Relaxed surfaces of Mo3NbO11 (P21/c)

Miller indices refer to the conventional cell with roughly a = 6.7 Å, b = 5.5 Å, c = 24.6 Å, beta = 94.4°. A slab's termination, or an adsorbate's site, needn't be the most stable one. Unless it was free, the lattice is the bulk crystal's, which may come from another functional.

A (001) slab (12 Mo, 4 Nb and 44 O atoms), relaxed in RPBE with the first 42 atoms held:
60
Lattice="5.5524 0 0 0 6.8418 0 0 0 40.1445" pbc="T T F"
Nb 4.164 3.321 11.258
O 1.388 0.29 11.49
O 2.803 4.77 12.229
O 5.516 4.776 12.231
Mo 1.386 5.757 12.58
O 4.165 2.452 13.12
O 1.388 6.268 14.343
Mo 4.167 2.964 14.883
O 0.036 3.944 15.232
O 2.75 3.95 15.234
O 4.165 1.589 15.973
Nb 1.389 5.399 16.205
O 2.791 6.309 16.92
O 5.537 6.307 16.919
O 1.389 3.975 17.7
Mo 4.165 0.568 17.99
O 2.805 1.693 18.493
O 5.526 1.692 18.492
Mo 1.389 2.946 19.172
O 4.165 6.248 19.316
O 0 3.89 20.072
O 2.777 3.891 20.073
O 1.389 1.533 20.828
Mo 4.165 4.835 20.972
O 0.029 6.088 21.651
O 2.75 6.089 21.652
Mo 1.389 0.371 22.154
O 4.166 3.806 22.445
O 0.015 1.472 23.225
O 2.76 1.474 23.226
Nb 4.165 2.382 23.94
O 1.389 6.192 24.172
O 2.812 3.837 24.913
O 5.526 3.831 24.911
Mo 1.391 4.817 25.262
O 4.164 1.513 25.802
O 1.388 5.329 27.025
Mo 4.162 2.024 27.565
O 0.026 3.011 27.916
O 2.74 3.005 27.914
O 4.164 0.649 28.655
Nb 1.387 4.46 28.887
O 4.159 5.498 6.895
O 1.39 2.597 8.099
Mo 4.167 5.997 8.518
O 0.041 0.229 8.829
O 2.752 0.238 8.842
Mo 1.389 1.551 9.411
O 4.164 4.615 9.702
O 0.005 2.383 10.515
O 2.764 2.389 10.52
O 2.781 5.398 29.63
O 5.54 5.392 29.624
O 1.388 3.166 30.443
Mo 4.165 6.23 30.733
O 2.817 0.71 31.315
O 5.528 0.701 31.303
Mo 1.391 1.784 31.626
O 4.166 5.184 32.045
O 1.383 2.283 33.249

A (001) slab (12 Mo, 4 Nb and 44 O atoms), relaxed in RPBE with the first 31 atoms held:
60
Lattice="5.5524 0 0 0 6.8418 0 0 0 40.1445" pbc="T T F"
O 4.159 5.498 5.645
O 1.39 2.597 6.849
Mo 4.167 5.997 7.268
O 0.041 0.229 7.579
O 2.752 0.238 7.592
Mo 1.389 1.551 8.161
O 4.164 4.615 8.452
O 0.005 2.383 9.265
O 2.764 2.389 9.27
Nb 4.164 3.321 10.008
O 1.388 0.29 10.24
O 2.803 4.77 10.979
O 5.516 4.776 10.981
Mo 1.386 5.757 11.33
O 4.165 2.452 11.87
O 1.388 6.268 13.093
Mo 4.167 2.964 13.633
O 0.036 3.944 13.982
O 2.75 3.95 13.984
O 4.165 1.589 14.723
Nb 1.389 5.399 14.955
O 2.791 6.309 15.67
O 5.537 6.307 15.669
O 1.389 3.975 16.45
Mo 4.165 0.568 16.74
O 2.805 1.693 17.243
O 5.526 1.692 17.242
Mo 1.389 2.946 17.922
O 4.165 6.248 18.066
O 0 3.89 18.822
O 2.777 3.891 18.823
O 1.389 1.539 19.563
Mo 4.165 4.86 19.693
O 0.028 6.1 20.395
O 2.75 6.1 20.396
Mo 1.389 0.383 20.896
O 4.165 3.815 21.198
O 0.021 1.488 21.961
O 2.754 1.49 21.962
Nb 4.165 2.423 22.631
O 1.388 6.201 22.944
O 2.807 3.85 23.68
O 5.526 3.847 23.679
Mo 1.389 4.828 24.027
O 4.165 1.535 24.537
O 1.389 5.31 25.822
Mo 4.163 2.002 26.294
O 0.029 2.999 26.708
O 2.738 2.991 26.704
O 4.165 0.608 27.32
Nb 1.389 4.366 27.598
O 2.793 5.304 28.386
O 5.543 5.31 28.39
O 1.389 3.07 29.197
Mo 4.165 6.104 29.489
O 2.814 0.605 30.043
O 5.507 0.612 30.048
Mo 1.387 1.681 30.358
O 4.166 5.067 30.807
O 1.39 2.192 31.977

A (001) slab with H added as an adsorbate (1 H, 24 Mo, 8 Nb and 88 O atoms), relaxed in RPBE with the first 62 atoms held:
121
Lattice="5.5524 6.8418 0 -5.5524 6.8418 0 0 0 40.1445" pbc="T T F"
O -1.393 5.498 5.645
O 4.159 5.498 5.645
O 1.39 2.597 6.849
O 1.39 9.439 6.849
Mo -1.385 5.997 7.268
Mo 4.167 5.997 7.268
O 0.041 0.229 7.579
O -2.8 7.08 7.592
O 0.041 7.071 7.579
O 2.752 7.08 7.592
Mo -4.164 8.392 8.161
Mo 1.389 8.392 8.161
O -1.388 4.615 8.452
O -1.388 11.457 8.452
O 0.005 2.383 9.265
O -2.788 9.23 9.27
O 0.005 9.225 9.265
O 2.764 9.23 9.27
Nb -1.389 3.321 10.008
Nb -1.389 10.163 10.008
O -4.165 7.132 10.24
O 1.388 7.132 10.24
O -2.75 4.77 10.979
O -0.036 4.776 10.981
O 2.803 4.77 10.979
O -0.036 11.618 10.981
Mo -4.167 5.757 11.33
Mo 1.386 5.757 11.33
O -1.388 2.452 11.87
O -1.388 9.294 11.87
O -4.165 6.268 13.093
O 1.388 6.268 13.093
Mo -1.386 2.964 13.633
Mo -1.386 9.805 13.633
O 0.036 3.944 13.982
O -2.803 3.95 13.984
O 2.75 3.95 13.984
O 0.036 10.786 13.982
O -1.388 8.431 14.723
O 4.165 8.431 14.723
Nb -4.164 5.399 14.955
Nb 1.389 5.399 14.955
O -2.761 6.309 15.67
O -0.016 6.307 15.669
O 2.791 6.309 15.67
O -0.016 13.148 15.669
O 1.389 3.975 16.45
O 1.389 10.817 16.45
Mo -1.387 7.41 16.74
Mo 4.165 7.41 16.74
O -0.026 1.692 17.242
O -2.747 8.535 17.243
O -0.026 8.534 17.242
O 2.805 8.535 17.243
Mo 1.389 2.946 17.922
Mo 1.389 9.788 17.922
O -1.387 6.248 18.066
O 4.165 6.248 18.066
O -2.776 3.891 18.823
O 0 3.89 18.822
O 2.777 3.891 18.823
O 0 10.732 18.822
O -4.163 8.385 19.568
O 1.389 8.388 19.558
Mo -1.388 4.864 19.679
Mo -1.386 11.705 19.68
O -2.802 6.106 20.394
O 0.03 6.106 20.386
O 2.751 6.106 20.387
O 0.03 12.947 20.394
Mo -4.163 7.225 20.896
Mo 1.39 7.224 20.884
O -1.385 3.811 21.202
O -1.387 10.652 21.202
O 0.024 1.491 21.976
O -2.796 8.334 21.977
O 0.026 8.328 21.969
O 2.755 8.33 21.969
Nb -1.391 2.437 22.612
Nb -1.38 9.277 22.614
O -4.159 6.191 22.947
O 1.392 6.19 22.93
O -2.739 3.847 23.696
O -0.018 3.856 23.702
O 2.807 3.859 23.705
O -0.024 10.688 23.694
Mo 1.393 4.839 24.029
Mo 1.394 11.667 24.034
O -1.386 8.386 24.573
O 4.174 8.385 24.571
O -4.158 5.321 25.831
O 1.392 5.358 25.844
Mo -1.379 1.994 26.319
Mo -1.378 8.836 26.321
O 0.038 9.839 26.722
O 2.763 9.845 26.723
O 0.06 2.973 26.758
O -2.812 9.824 26.757
O 4.144 7.437 27.347
O -1.358 7.439 27.352
Nb 1.396 4.386 27.532
Nb 1.396 11.227 27.597
O -2.753 5.324 28.385
O 0.006 5.253 28.425
O 2.785 5.257 28.424
O -0.007 12.166 28.381
O 1.396 9.944 29.221
O 1.406 3.009 29.302
Mo -1.368 6.098 29.489
Mo 4.16 6.103 29.484
O -0.029 7.464 30.025
O 2.819 7.464 30.027
O -0.016 0.642 30.076
O -2.75 7.469 30.094
Mo -4.156 8.51 30.42
Mo 1.395 8.537 30.356
O -1.386 5.094 30.838
O -1.364 11.944 30.836
O 1.394 9.001 31.998
O 1.385 2.125 32.25
H 1.385 3.054 32.541

A (001) slab with H added as an adsorbate (1 H, 24 Mo, 8 Nb and 88 O atoms), relaxed in RPBE with the first 62 atoms held:
121
Lattice="5.5524 6.8418 0 -5.5524 6.8418 0 0 0 40.1445" pbc="T T F"
O -1.393 5.498 5.645
O 4.159 5.498 5.645
O 1.39 2.597 6.849
O 1.39 9.439 6.849
Mo -1.385 5.997 7.268
Mo 4.167 5.997 7.268
O 0.041 0.229 7.579
O -2.8 7.08 7.592
O 0.041 7.071 7.579
O 2.752 7.08 7.592
Mo -4.164 8.392 8.161
Mo 1.389 8.392 8.161
O -1.388 4.615 8.452
O -1.388 11.457 8.452
O 0.005 2.383 9.265
O -2.788 9.23 9.27
O 0.005 9.225 9.265
O 2.764 9.23 9.27
Nb -1.389 3.321 10.008
Nb -1.389 10.163 10.008
O -4.165 7.132 10.24
O 1.388 7.132 10.24
O -2.75 4.77 10.979
O -0.036 4.776 10.981
O 2.803 4.77 10.979
O -0.036 11.618 10.981
Mo -4.167 5.757 11.33
Mo 1.386 5.757 11.33
O -1.388 2.452 11.87
O -1.388 9.294 11.87
O -4.165 6.268 13.093
O 1.388 6.268 13.093
Mo -1.386 2.964 13.633
Mo -1.386 9.805 13.633
O 0.036 3.944 13.982
O -2.803 3.95 13.984
O 2.75 3.95 13.984
O 0.036 10.786 13.982
O -1.388 8.431 14.723
O 4.165 8.431 14.723
Nb -4.164 5.399 14.955
Nb 1.389 5.399 14.955
O -2.761 6.309 15.67
O -0.016 6.307 15.669
O 2.791 6.309 15.67
O -0.016 13.148 15.669
O 1.389 3.975 16.45
O 1.389 10.817 16.45
Mo -1.387 7.41 16.74
Mo 4.165 7.41 16.74
O -0.026 1.692 17.242
O -2.747 8.535 17.243
O -0.026 8.534 17.242
O 2.805 8.535 17.243
Mo 1.389 2.946 17.922
Mo 1.389 9.788 17.922
O -1.387 6.248 18.066
O 4.165 6.248 18.066
O -2.776 3.891 18.823
O 0 3.89 18.822
O 2.777 3.891 18.823
O 0 10.732 18.822
O -4.166 8.386 19.564
O 1.391 8.383 19.57
Mo -1.386 4.86 19.687
Mo -1.388 11.696 19.695
O -2.801 6.104 20.386
O 0.028 6.102 20.391
O 2.749 6.101 20.397
O 0.029 12.943 20.391
Mo -4.164 7.222 20.891
Mo 1.388 7.222 20.899
O -1.386 3.804 21.198
O -1.386 10.657 21.197
O 0.022 1.481 21.974
O -2.797 8.334 21.962
O 0.019 8.331 21.968
O 2.758 8.327 21.978
Nb -1.384 2.432 22.624
Nb -1.391 9.262 22.637
O -4.145 6.192 22.916
O 1.374 6.194 22.936
O -2.738 3.841 23.691
O -0.023 3.829 23.694
O 2.814 3.857 23.681
O -0.02 10.697 23.674
Mo 1.389 4.827 24.028
Mo 1.399 11.673 24.013
O -1.392 8.386 24.547
O 4.159 8.36 24.593
O 1.391 5.33 25.81
O -4.152 5.352 25.797
Mo -1.408 2.03 26.32
Mo -1.393 8.881 26.298
O 0.002 3.032 26.688
O -2.823 9.867 26.696
O 0.023 9.894 26.684
O 2.734 9.88 26.695
O -1.383 7.507 27.351
O 4.151 7.525 27.477
Nb 1.365 4.386 27.609
Nb 1.387 11.264 27.577
O -0.037 12.262 28.304
O -2.778 5.347 28.391
O -0.027 5.339 28.386
O 2.777 5.351 28.397
O 1.377 3.089 29.171
Mo 4.154 6.336 29.243
O 1.29 10.003 29.183
Mo -1.394 6.136 29.507
O 2.81 7.603 29.962
O -0.034 0.678 30.06
O -2.735 7.479 30.094
O -0.04 7.482 30.064
Mo 1.348 8.609 30.342
Mo 1.405 1.737 30.387
O -1.39 5.086 30.814
O 4.144 5.23 30.784
H -0.856 12.302 31.554
O 1.358 2.28 32.001
O 1.388 9.113 31.968

A (001) slab (24 Mo, 8 Nb and 88 O atoms), relaxed in RPBE with the first 62 atoms held:
120
Lattice="5.5524 6.8418 0 -5.5524 6.8418 0 0 0 40.1445" pbc="T T F"
O -1.393 5.498 5.645
O 4.159 5.498 5.645
O 1.39 2.597 6.849
O 1.39 9.439 6.849
Mo -1.385 5.997 7.268
Mo 4.167 5.997 7.268
O 0.041 0.229 7.579
O -2.8 7.08 7.592
O 0.041 7.071 7.579
O 2.752 7.08 7.592
Mo -4.164 8.392 8.161
Mo 1.389 8.392 8.161
O -1.388 4.615 8.452
O -1.388 11.457 8.452
O 0.005 2.383 9.265
O -2.788 9.23 9.27
O 0.005 9.225 9.265
O 2.764 9.23 9.27
Nb -1.389 3.321 10.008
Nb -1.389 10.163 10.008
O -4.165 7.132 10.24
O 1.388 7.132 10.24
O -2.75 4.77 10.979
O -0.036 4.776 10.981
O 2.803 4.77 10.979
O -0.036 11.618 10.981
Mo -4.167 5.757 11.33
Mo 1.386 5.757 11.33
O -1.388 2.452 11.87
O -1.388 9.294 11.87
O -4.165 6.268 13.093
O 1.388 6.268 13.093
Mo -1.386 2.964 13.633
Mo -1.386 9.805 13.633
O 0.036 3.944 13.982
O -2.803 3.95 13.984
O 2.75 3.95 13.984
O 0.036 10.786 13.982
O -1.388 8.431 14.723
O 4.165 8.431 14.723
Nb -4.164 5.399 14.955
Nb 1.389 5.399 14.955
O -2.761 6.309 15.67
O -0.016 6.307 15.669
O 2.791 6.309 15.67
O -0.016 13.148 15.669
O 1.389 3.975 16.45
O 1.389 10.817 16.45
Mo -1.387 7.41 16.74
Mo 4.165 7.41 16.74
O -0.026 1.692 17.242
O -2.747 8.535 17.243
O -0.026 8.534 17.242
O 2.805 8.535 17.243
Mo 1.389 2.946 17.922
Mo 1.389 9.788 17.922
O -1.387 6.248 18.066
O 4.165 6.248 18.066
O -2.776 3.891 18.823
O 0 3.89 18.822
O 2.777 3.891 18.823
O 0 10.732 18.822
O -4.164 8.381 19.566
O 1.388 8.381 19.567
Mo -1.388 4.852 19.698
Mo -1.388 11.694 19.698
O -2.806 6.099 20.394
O 0.027 6.1 20.397
O 2.746 6.098 20.395
O 0.026 12.943 20.396
Mo -4.164 7.221 20.895
Mo 1.388 7.221 20.896
O -1.389 3.815 21.198
O -1.389 10.657 21.198
O 0.022 1.493 21.967
O -2.793 8.326 21.963
O 0.023 8.334 21.968
O 2.76 8.325 21.965
Nb -1.389 2.415 22.643
Nb -1.389 9.257 22.642
O -4.167 6.202 22.941
O 1.386 6.201 22.945
O -2.769 3.838 23.672
O 2.783 3.837 23.674
O -0.05 3.86 23.687
O -0.05 10.703 23.686
Mo 1.378 4.828 24.029
Mo 1.378 11.671 24.026
O -1.387 8.377 24.541
O 4.167 8.377 24.541
O -4.16 5.314 25.819
O 1.392 5.309 25.823
Mo -1.364 2.007 26.299
Mo -1.363 8.849 26.299
O 0.083 2.966 26.701
O 0.083 9.814 26.694
O -2.76 9.868 26.722
O 2.794 9.875 26.715
O -1.379 7.458 27.328
O 4.162 7.458 27.329
Nb 1.399 4.371 27.608
Nb 1.4 11.217 27.603
O -2.771 5.336 28.399
O -0.022 5.294 28.379
O 2.782 5.331 28.402
O -0.022 12.139 28.375
O 1.406 3.077 29.204
O 1.407 9.918 29.194
Mo -1.377 6.111 29.494
Mo 4.176 6.111 29.494
O -0.009 0.602 30.032
O -0.009 7.445 30.031
O -2.702 7.472 30.069
O 2.851 7.472 30.068
Mo -4.146 8.529 30.365
Mo 1.406 8.53 30.359
O -1.376 5.073 30.81
O -1.372 11.914 30.81
O 1.383 2.195 31.985
O 1.384 9.045 31.977
